Relaxed structures from a DFT study of the reaction N-H* + TiCl4 → N-TiCl3* + HCl (first ligand exchange) on TiN(111), with a full layer of NH in the places of the next N

They can include metastable forms and reference structures, such as a clean host or a free molecule. Learned potentials proposed many of the starting structures, and made any amorphous part.

A slab (Cl3H11N48O12Ti49), relaxed in r2SCAN+rVV10 with the first 48 atoms held:
123
Lattice="10.3475 0 0 -5.1737 8.9612 0 0 0 27.5" pbc="T T F"
O 1.725 0 6
O 6.898 0 6
O -0.862 1.494 6
O 4.311 1.494 6
O 1.725 2.987 6
O 6.898 2.987 6
O -0.862 4.481 6
O 4.311 4.481 6
O -3.449 5.974 6
O 1.725 5.974 6
O -0.862 7.468 6
O 4.312 7.468 6
Ti 3.449 0 6.95
Ti 8.623 0 6.95
Ti 0.862 1.494 6.95
Ti 6.036 1.494 6.95
Ti -1.725 2.987 6.95
Ti 3.449 2.987 6.95
Ti 0.862 4.481 6.95
Ti 6.036 4.481 6.95
Ti -1.725 5.974 6.95
Ti 3.449 5.974 6.95
Ti -4.311 7.468 6.95
Ti 0.862 7.468 6.95
N 0 0 8.169
N 5.174 0 8.169
N 2.587 1.494 8.169
N 7.761 1.494 8.169
N 0 2.987 8.169
N 5.174 2.987 8.169
N -2.587 4.481 8.169
N 2.587 4.481 8.169
N 0 5.974 8.169
N 5.174 5.974 8.169
N -2.587 7.468 8.169
N 2.587 7.468 8.169
Ti 1.725 0 9.389
Ti 6.898 0 9.389
Ti -0.862 1.494 9.389
Ti 4.311 1.494 9.389
Ti 1.725 2.987 9.389
Ti 6.898 2.987 9.389
Ti -0.862 4.481 9.389
Ti 4.311 4.481 9.389
Ti -3.449 5.974 9.389
Ti 1.725 5.974 9.389
Ti -0.862 7.468 9.389
Ti 4.312 7.468 9.389
N 3.45 0 10.612
N 8.617 0.004 10.614
N 0.859 1.488 10.608
N 6.035 1.496 10.614
N -1.725 2.986 10.612
N 3.447 2.984 10.609
N 0.863 4.481 10.61
N 6.04 4.481 10.609
N -1.718 5.975 10.608
N 3.448 5.975 10.609
N -4.311 7.467 10.61
N 0.862 7.475 10.614
Ti 5.175 0.009 11.841
Ti 2.578 1.488 11.832
Ti 7.753 1.498 11.841
Ti 0.004 2.983 11.823
Ti 5.169 2.997 11.83
Ti -2.577 4.487 11.832
Ti 2.587 4.486 11.822
Ti 0.009 5.978 11.833
Ti 5.169 5.975 11.82
Ti -2.585 7.463 11.823
Ti 2.59 7.463 11.835
Ti 5.167 8.955 11.832
N 4.312 1.492 13.049
N 1.728 2.981 13.038
N 6.899 2.986 13.049
N 4.305 4.491 13.044
N -3.446 5.968 13.038
N 1.726 5.982 13.049
N 4.304 7.469 13.048
N 6.89 0.015 13.068
N 9.483 1.489 13.056
N -0.845 4.479 13.051
N -0.859 7.468 13.056
N -3.456 8.945 13.052
Ti 8.608 0.001 14.317
Ti 0.856 1.477 14.3
Ti -1.714 2.996 14.299
Ti 3.444 2.958 14.26
Ti 0.873 4.47 14.257
Ti 6.065 4.472 14.261
Ti -1.706 5.972 14.299
Ti 3.442 5.987 14.254
Ti 0.872 7.48 14.318
Ti 6.04 7.455 14.257
Ti -1.735 8.955 14.3
Ti 6.001 1.555 14.354
N 2.567 1.471 15.317
N -2.559 4.486 15.317
N 2.586 7.47 15.344
N 5.16 0.011 15.361
N 7.759 1.511 15.361
N 0.018 2.985 15.351
N 5.137 3.05 15.379
N 2.669 4.454 15.438
N 5.156 5.89 15.438
N 0.025 5.966 15.354
N -2.594 7.45 15.351
N 5.168 8.936 15.354
H 2.652 1.597 16.332
H 7.636 4.475 16.332
H 2.14 4.564 16.308
H 5.323 6.403 16.308
H 5.148 0.05 16.378
H 7.73 1.543 16.377
H 0.01 2.99 16.367
H 0.004 5.961 16.37
H 2.683 7.305 16.354
H -2.594 7.456 16.367
H -5.167 8.951 16.371
Ti 4.443 4.25 16.747
Cl 3.42 6.033 18.046
Cl 3.399 2.674 18.074
Cl 6.332 4.356 18.073

A slab (Cl3H11N48O12Ti49), relaxed in r2SCAN+rVV10 with the first 48 atoms held:
123
Lattice="10.3475 0 0 -5.1737 8.9612 0 0 0 27.5" pbc="T T F"
O 1.725 0 6
O 6.898 0 6
O -0.862 1.494 6
O 4.311 1.494 6
O 1.725 2.987 6
O 6.898 2.987 6
O -0.862 4.481 6
O 4.311 4.481 6
O -3.449 5.974 6
O 1.725 5.974 6
O -0.862 7.468 6
O 4.312 7.468 6
Ti 3.449 0 6.95
Ti 8.623 0 6.95
Ti 0.862 1.494 6.95
Ti 6.036 1.494 6.95
Ti -1.725 2.987 6.95
Ti 3.449 2.987 6.95
Ti 0.862 4.481 6.95
Ti 6.036 4.481 6.95
Ti -1.725 5.974 6.95
Ti 3.449 5.974 6.95
Ti -4.311 7.468 6.95
Ti 0.862 7.468 6.95
N 0 0 8.169
N 5.174 0 8.169
N 2.587 1.494 8.169
N 7.761 1.494 8.169
N 0 2.987 8.169
N 5.174 2.987 8.169
N -2.587 4.481 8.169
N 2.587 4.481 8.169
N 0 5.974 8.169
N 5.174 5.974 8.169
N -2.587 7.468 8.169
N 2.587 7.468 8.169
Ti 1.725 0 9.389
Ti 6.898 0 9.389
Ti -0.862 1.494 9.389
Ti 4.311 1.494 9.389
Ti 1.725 2.987 9.389
Ti 6.898 2.987 9.389
Ti -0.862 4.481 9.389
Ti 4.311 4.481 9.389
Ti -3.449 5.974 9.389
Ti 1.725 5.974 9.389
Ti -0.862 7.468 9.389
Ti 4.312 7.468 9.389
N 3.453 0 10.609
N 0.861 1.491 10.609
N 6.035 1.495 10.61
N 3.448 2.99 10.609
N 8.621 2.985 10.609
N 0.861 4.479 10.61
N 6.034 4.484 10.608
N -1.722 5.975 10.609
N 3.448 5.977 10.612
N -4.309 7.468 10.609
N 0.866 7.468 10.611
N 3.448 8.958 10.61
Ti 2.588 1.494 11.82
Ti 7.759 1.487 11.835
Ti -0.002 2.982 11.828
Ti 5.173 2.992 11.825
Ti -2.586 4.482 11.819
Ti 2.585 4.488 11.838
Ti 0.006 5.977 11.836
Ti 5.169 5.978 11.836
Ti -2.582 7.469 11.827
Ti 2.588 7.469 11.841
Ti 0.007 8.96 11.836
Ti 5.168 8.957 11.835
N 1.726 0.001 13.043
N 4.31 1.494 13.042
N 1.724 2.985 13.043
N 6.899 2.988 13.042
N -0.864 4.479 13.043
N -3.448 5.973 13.042
N 9.481 1.486 13.054
N 4.308 4.488 13.053
N 1.727 5.979 13.059
N -0.856 7.469 13.053
N 4.306 7.467 13.058
N 1.728 8.957 13.059
Ti 8.63 0.013 14.3
Ti 0.864 1.497 14.288
Ti 6.038 1.49 14.274
Ti -1.723 2.989 14.287
Ti 3.453 2.988 14.285
Ti 0.864 4.484 14.276
Ti 6.034 4.48 14.286
Ti -1.727 5.977 14.285
Ti 3.455 5.966 14.301
Ti 0.852 7.467 14.3
Ti 6.032 7.469 14.273
Ti -1.725 8.958 14.287
N 0.013 0.008 15.341
N 5.162 0.008 15.34
N 2.587 1.495 15.35
N 7.761 1.509 15.341
N 0.003 2.994 15.346
N 5.177 2.982 15.345
N -2.587 4.481 15.349
N 2.587 4.466 15.339
N -0.013 5.967 15.339
N 5.186 5.967 15.339
N -2.594 7.468 15.346
N 2.586 7.467 15.499
H 5.174 0.075 16.354
H 2.591 1.501 16.365
H 7.694 1.526 16.355
H 0.006 3.002 16.362
H 5.187 2.968 16.361
H 2.527 4.442 16.353
H -2.584 4.483 16.365
H -0.003 5.901 16.353
H 5.24 6.012 16.353
H -2.61 7.468 16.362
H -5.112 8.92 16.355
Ti 2.58 7.455 17.3
Cl 6.731 0.272 18.229
Cl 1.553 5.674 18.221
Cl 4.631 7.452 18.229

A slab (Cl3H11N48O12Ti49), relaxed in r2SCAN+rVV10 with the first 48 atoms held:
123
Lattice="10.3475 0 0 -5.1737 8.9612 0 0 0 27.5" pbc="T T F"
O 1.725 0 6
O 6.898 0 6
O -0.862 1.494 6
O 4.311 1.494 6
O 1.725 2.987 6
O 6.898 2.987 6
O -0.862 4.481 6
O 4.311 4.481 6
O -3.449 5.974 6
O 1.725 5.974 6
O -0.862 7.468 6
O 4.312 7.468 6
Ti 3.449 0 6.95
Ti 8.623 0 6.95
Ti 0.862 1.494 6.95
Ti 6.036 1.494 6.95
Ti -1.725 2.987 6.95
Ti 3.449 2.987 6.95
Ti 0.862 4.481 6.95
Ti 6.036 4.481 6.95
Ti -1.725 5.974 6.95
Ti 3.449 5.974 6.95
Ti -4.311 7.468 6.95
Ti 0.862 7.468 6.95
N 0 0 8.169
N 5.174 0 8.169
N 2.587 1.494 8.169
N 7.761 1.494 8.169
N 0 2.987 8.169
N 5.174 2.987 8.169
N -2.587 4.481 8.169
N 2.587 4.481 8.169
N 0 5.974 8.169
N 5.174 5.974 8.169
N -2.587 7.468 8.169
N 2.587 7.468 8.169
Ti 1.725 0 9.389
Ti 6.898 0 9.389
Ti -0.862 1.494 9.389
Ti 4.311 1.494 9.389
Ti 1.725 2.987 9.389
Ti 6.898 2.987 9.389
Ti -0.862 4.481 9.389
Ti 4.311 4.481 9.389
Ti -3.449 5.974 9.389
Ti 1.725 5.974 9.389
Ti -0.862 7.468 9.389
Ti 4.312 7.468 9.389
N 3.453 0 10.61
N 0.861 1.491 10.61
N 6.035 1.495 10.61
N 3.448 2.99 10.61
N 8.622 2.984 10.61
N 0.861 4.479 10.61
N 6.034 4.484 10.609
N -1.721 5.975 10.609
N 3.448 5.977 10.613
N -4.309 7.468 10.61
N 0.866 7.468 10.612
N 3.448 8.958 10.612
Ti 5.18 0.001 11.837
Ti 2.588 1.494 11.82
Ti 7.757 1.488 11.836
Ti -0.001 2.984 11.827
Ti 5.174 2.991 11.825
Ti -2.586 4.482 11.819
Ti 2.583 4.487 11.839
Ti 0.006 5.975 11.837
Ti 5.171 5.979 11.837
Ti -2.584 7.469 11.827
Ti 2.588 7.468 11.843
Ti 5.17 8.956 11.836
N 1.726 -0.001 13.046
N 4.312 1.495 13.045
N 9.481 1.486 13.049
N 1.722 2.986 13.046
N 6.897 2.988 13.045
N -0.862 4.479 13.045
N 4.308 4.488 13.049
N -3.447 5.975 13.045
N -0.854 7.468 13.05
N 1.726 5.977 13.061
N 4.309 7.468 13.06
N 1.726 8.959 13.061
Ti 8.628 0.01 14.293
Ti 0.865 1.495 14.283
Ti 6.037 1.492 14.294
Ti -1.725 2.989 14.282
Ti 3.45 2.988 14.281
Ti 0.863 4.483 14.295
Ti 6.035 4.482 14.282
Ti -1.725 5.975 14.282
Ti 3.453 5.97 14.294
Ti -4.313 7.469 14.293
Ti 0.856 7.467 14.294
Ti -1.723 8.96 14.283
N 0.016 0.003 15.343
N 5.164 0.013 15.344
N 2.587 1.494 15.344
N 7.755 1.51 15.343
N -0.003 2.982 15.349
N 5.17 2.993 15.349
N -2.587 4.481 15.344
N 2.581 4.466 15.342
N -0.01 5.962 15.343
N 5.19 5.972 15.342
N -2.581 7.468 15.349
N 2.587 7.468 15.479
H 0.007 0.055 16.358
H 2.59 1.494 16.36
H 7.805 1.528 16.358
H -0.01 2.974 16.364
H 5.169 2.998 16.364
H 2.632 4.446 16.357
H -2.588 4.481 16.36
H 5.183 5.92 16.358
H -0.054 5.996 16.358
H -2.576 7.468 16.365
H -0.051 8.94 16.359
Ti 2.587 7.466 17.286
Cl 8.779 0.275 18.238
Cl 3.61 5.697 18.237
Cl 0.543 7.462 18.237

A slab (Cl3H11N48O12Ti49), relaxed in r2SCAN+rVV10 with the first 48 atoms held:
123
Lattice="10.3475 0 0 -5.1737 8.9612 0 0 0 27.5" pbc="T T F"
O 1.725 0 6
O 6.898 0 6
O -0.862 1.494 6
O 4.312 1.494 6
O 1.725 2.987 6
O 6.898 2.987 6
O -0.862 4.481 6
O 4.312 4.481 6
O -3.449 5.974 6
O 1.725 5.974 6
O -0.862 7.468 6
O 4.312 7.468 6
Ti 3.449 0 6.95
Ti 8.623 0 6.95
Ti 0.862 1.494 6.95
Ti 6.036 1.494 6.95
Ti -1.725 2.987 6.95
Ti 3.449 2.987 6.95
Ti 0.862 4.481 6.95
Ti 6.036 4.481 6.95
Ti -1.725 5.974 6.95
Ti 3.449 5.974 6.95
Ti -4.312 7.468 6.95
Ti 0.862 7.468 6.95
N 0 0 8.17
N 5.174 0 8.17
N 2.587 1.494 8.17
N 7.761 1.494 8.17
N 0 2.987 8.17
N 5.174 2.987 8.17
N -2.587 4.481 8.17
N 2.587 4.481 8.17
N 0 5.974 8.17
N 5.174 5.974 8.17
N -2.587 7.468 8.17
N 2.587 7.468 8.17
Ti 1.725 0 9.389
Ti 6.898 0 9.389
Ti -0.862 1.494 9.389
Ti 4.312 1.494 9.389
Ti 1.725 2.987 9.389
Ti 6.898 2.987 9.389
Ti -0.862 4.481 9.389
Ti 4.312 4.481 9.389
Ti -3.449 5.974 9.389
Ti 1.725 5.974 9.389
Ti -0.862 7.468 9.389
Ti 4.312 7.468 9.389
N 3.451 0 10.613
N 8.617 0.004 10.614
N 0.859 1.489 10.608
N 6.035 1.497 10.615
N -1.725 2.987 10.613
N 3.448 2.984 10.609
N 0.863 4.481 10.611
N 6.04 4.481 10.608
N -1.717 5.975 10.609
N 3.449 5.976 10.609
N -4.311 7.467 10.61
N 0.862 7.474 10.614
Ti 5.176 0.008 11.842
Ti 2.577 1.49 11.833
Ti 7.754 1.497 11.842
Ti 0.004 2.983 11.825
Ti 5.169 2.998 11.832
Ti -2.578 4.487 11.833
Ti 2.589 4.486 11.821
Ti 0.01 5.978 11.835
Ti 5.169 5.975 11.82
Ti -2.585 7.463 11.824
Ti 2.591 7.463 11.833
Ti 5.168 8.955 11.833
N 4.313 1.492 13.049
N 1.728 2.982 13.038
N 6.899 2.985 13.049
N 4.305 4.492 13.044
N -3.446 5.969 13.038
N 1.727 5.982 13.048
N 4.304 7.47 13.047
N 6.89 0.015 13.067
N 9.484 1.49 13.056
N -0.845 4.479 13.051
N -0.859 7.468 13.056
N -3.456 8.945 13.052
Ti 8.607 0.001 14.317
Ti 0.855 1.476 14.3
Ti -1.714 2.996 14.299
Ti 3.443 2.959 14.26
Ti 0.874 4.47 14.256
Ti 6.065 4.473 14.259
Ti -1.704 5.972 14.3
Ti 3.443 5.987 14.252
Ti 0.873 7.481 14.317
Ti 6.04 7.454 14.257
Ti -1.735 8.956 14.3
Ti 6 1.557 14.354
N 2.567 1.472 15.318
N -2.558 4.487 15.318
N 2.586 7.471 15.344
N 5.16 0.011 15.361
N 7.758 1.511 15.36
N 0.018 2.985 15.351
N 5.137 3.051 15.38
N 2.669 4.455 15.438
N 5.156 5.891 15.439
N 0.026 5.966 15.354
N -2.593 7.451 15.351
N 5.168 8.936 15.354
H 2.652 1.598 16.332
H 7.635 4.476 16.332
H 2.14 4.567 16.308
H 5.324 6.404 16.308
H 5.15 0.052 16.377
H 7.729 1.542 16.377
H 0.011 2.989 16.367
H 0.009 5.962 16.371
H 2.684 7.302 16.353
H -2.593 7.456 16.368
H 5.179 8.949 16.37
Ti 4.443 4.253 16.745
Cl 3.415 6.034 18.044
Cl 3.408 2.67 18.073
Cl 6.332 4.356 18.073

A slab (Cl3H11N48O12Ti49), relaxed in r2SCAN+rVV10 with the first 48 atoms held:
123
Lattice="10.3475 0 0 -5.1737 8.9612 0 0 0 27.5" pbc="T T F"
O 1.725 0 6
O 6.898 0 6
O -0.862 1.494 6
O 4.311 1.494 6
O 1.725 2.987 6
O 6.898 2.987 6
O -0.862 4.481 6
O 4.311 4.481 6
O -3.449 5.974 6
O 1.725 5.974 6
O -0.862 7.468 6
O 4.312 7.468 6
Ti 3.449 0 6.95
Ti 8.623 0 6.95
Ti 0.862 1.494 6.95
Ti 6.036 1.494 6.95
Ti -1.725 2.987 6.95
Ti 3.449 2.987 6.95
Ti 0.862 4.481 6.95
Ti 6.036 4.481 6.95
Ti -1.725 5.974 6.95
Ti 3.449 5.974 6.95
Ti -4.311 7.468 6.95
Ti 0.862 7.468 6.95
N 0 0 8.169
N 5.174 0 8.169
N 2.587 1.494 8.169
N 7.761 1.494 8.169
N 0 2.987 8.169
N 5.174 2.987 8.169
N -2.587 4.481 8.169
N 2.587 4.481 8.169
N 0 5.974 8.169
N 5.174 5.974 8.169
N -2.587 7.468 8.169
N 2.587 7.468 8.169
Ti 1.725 0 9.389
Ti 6.898 0 9.389
Ti -0.862 1.494 9.389
Ti 4.311 1.494 9.389
Ti 1.725 2.987 9.389
Ti 6.898 2.987 9.389
Ti -0.862 4.481 9.389
Ti 4.311 4.481 9.389
Ti -3.449 5.974 9.389
Ti 1.725 5.974 9.389
Ti -0.862 7.468 9.389
Ti 4.312 7.468 9.389
N 3.451 0 10.614
N 8.621 0.002 10.612
N 0.861 1.492 10.612
N 6.036 1.494 10.614
N -1.725 2.987 10.614
N 3.45 2.984 10.606
N 0.861 4.481 10.61
N 6.038 4.479 10.606
N -1.722 5.975 10.611
N 3.449 5.976 10.607
N -4.311 7.469 10.61
N 0.862 7.47 10.612
Ti 5.176 0.001 11.84
Ti 2.588 1.494 11.83
Ti 7.76 1.495 11.841
Ti 0.002 2.991 11.827
Ti 5.173 2.99 11.836
Ti -2.586 4.482 11.831
Ti 2.586 4.477 11.818
Ti 0.003 5.974 11.84
Ti 5.178 5.974 11.819
Ti -2.59 7.469 11.828
Ti 2.588 7.467 11.828
Ti 5.173 8.959 11.841
N 1.721 2.992 13.045
N 4.313 4.479 13.026
N -3.452 5.981 13.047
N 1.725 5.969 13.038
N 4.316 7.464 13.039
N 1.729 0.003 13.052
N 4.312 1.498 13.058
N 9.479 1.487 13.056
N 6.895 2.989 13.058
N -0.869 4.479 13.052
N -0.855 7.47 13.056
N 1.728 8.957 13.061
Ti 3.46 5.954 14.222
Ti 3.448 0.008 14.299
Ti 0.857 1.499 14.296
Ti 6.031 1.504 14.316
Ti 3.455 2.992 14.265
Ti 8.618 2.992 14.3
Ti 0.859 4.492 14.288
Ti 6.031 4.478 14.264
Ti -1.725 5.982 14.296
Ti 0.884 7.472 14.313
Ti 6.03 7.476 14.291
Ti 3.436 8.944 14.315
N 0.01 0.022 15.32
N 5.167 2.999 15.34
N -0.022 5.976 15.32
N 2.587 1.515 15.352
N 7.764 1.493 15.361
N 0.003 2.996 15.356
N 2.575 4.545 15.405
N 7.743 4.491 15.353
N 5.12 6.02 15.412
N 2.615 7.418 15.397
N -2.596 7.47 15.356
N 0 8.959 15.361
H 2.644 4.114 16.329
H 5.471 5.728 16.326
H 0.068 5.992 16.338
H 5.13 8.917 16.338
H 7.788 1.433 16.376
H 2.603 1.503 16.368
H 0.01 3.005 16.372
H 5.105 3.107 16.353
H 7.753 4.476 16.369
H -2.603 7.471 16.372
H 0.045 8.905 16.376
Ti 3.174 6.475 16.938
Cl 4.22 4.637 18.061
Cl 1.272 6.35 18.159
Cl 4.228 8.056 18.164
